Relaxed point defects in ZnO (P63mc)

Each is one defect in a periodic cell, named by the atoms that it adds and removes. Nearby atoms may have rearranged, and its site needn't be the most stable one. Unless it was free, the lattice is the bulk crystal's, which may come from another functional.

One interstitial K atom (KO36Zn36, charge +1), loosely relaxed in r2SCAN:
73
Lattice="9.706 0 0 4.853 8.4057 0 0 0 10.4218" pbc="T T T"
Zn 6.449 1.881 0.013
Zn 8.109 4.661 0.061
Zn 11.307 4.666 0.059
Zn 9.712 7.481 0.064
Zn 4.86 6.452 1.405
O 6.59 7.417 1.596
Zn 1.729 0.952 1.798
O 4.864 4.602 1.81
O 12.933 7.501 1.804
O 3.334 1.93 1.887
O 9.705 1.809 1.975
O 6.423 1.913 1.971
O 8.115 4.644 2.022
O 11.339 4.653 2.02
O 9.731 7.471 2.024
Zn 7.98 0.97 2.535
Zn 4.842 0.932 2.625
Zn 9.733 3.684 2.622
Zn 3.281 3.762 2.617
Zn 6.446 3.781 2.608
Zn 8.081 6.538 2.565
Zn 11.389 6.543 2.576
K 5.129 7.803 3.554
O 8.112 0.888 4.565
O 4.876 0.95 4.573
O 9.722 3.721 4.582
O 3.296 3.76 4.582
O 6.456 3.76 4.57
O 8.029 6.576 4.563
O 11.381 6.56 4.557
O 1.666 0.88 4.935
Zn 8.102 4.681 5.131
Zn 11.348 4.675 5.147
Zn 9.719 7.472 5.115
Zn 3.263 1.886 5.206
Zn 6.504 1.881 5.152
Zn 9.743 1.885 5.261
Zn 4.881 4.636 5.351
Zn 12.825 7.489 5.487
O 4.896 6.555 5.575
Zn 6.702 7.49 5.704
O 6.481 1.853 7.116
O 8.104 4.655 7.105
O 11.296 4.673 7.119
O 9.703 7.47 7.089
O 3.274 1.864 7.218
O 9.69 1.898 7.246
O 4.863 4.533 7.372
O 12.823 7.514 7.443
Zn 4.802 6.484 7.679
O 6.56 7.499 7.669
Zn 4.889 0.911 7.753
Zn 8.07 1.007 7.831
Zn 1.628 1.063 7.837
Zn 3.156 3.722 7.767
Zn 6.549 3.682 7.775
Zn 9.703 3.768 7.818
Zn 8.241 6.439 7.833
Zn 11.221 6.483 7.837
O 4.903 0.895 9.74
O 3.156 3.754 9.742
O 8.068 1.004 9.795
O 6.56 3.708 9.755
O 9.711 3.769 9.785
O 4.807 6.506 9.798
O 8.219 6.463 9.776
O 11.25 6.489 9.794
O 1.634 1.039 9.9
Zn 6.575 7.47 9.921
Zn 4.866 4.505 10.142
Zn 12.807 7.535 10.173
Zn 3.371 1.927 10.296
Zn 9.64 1.941 10.38
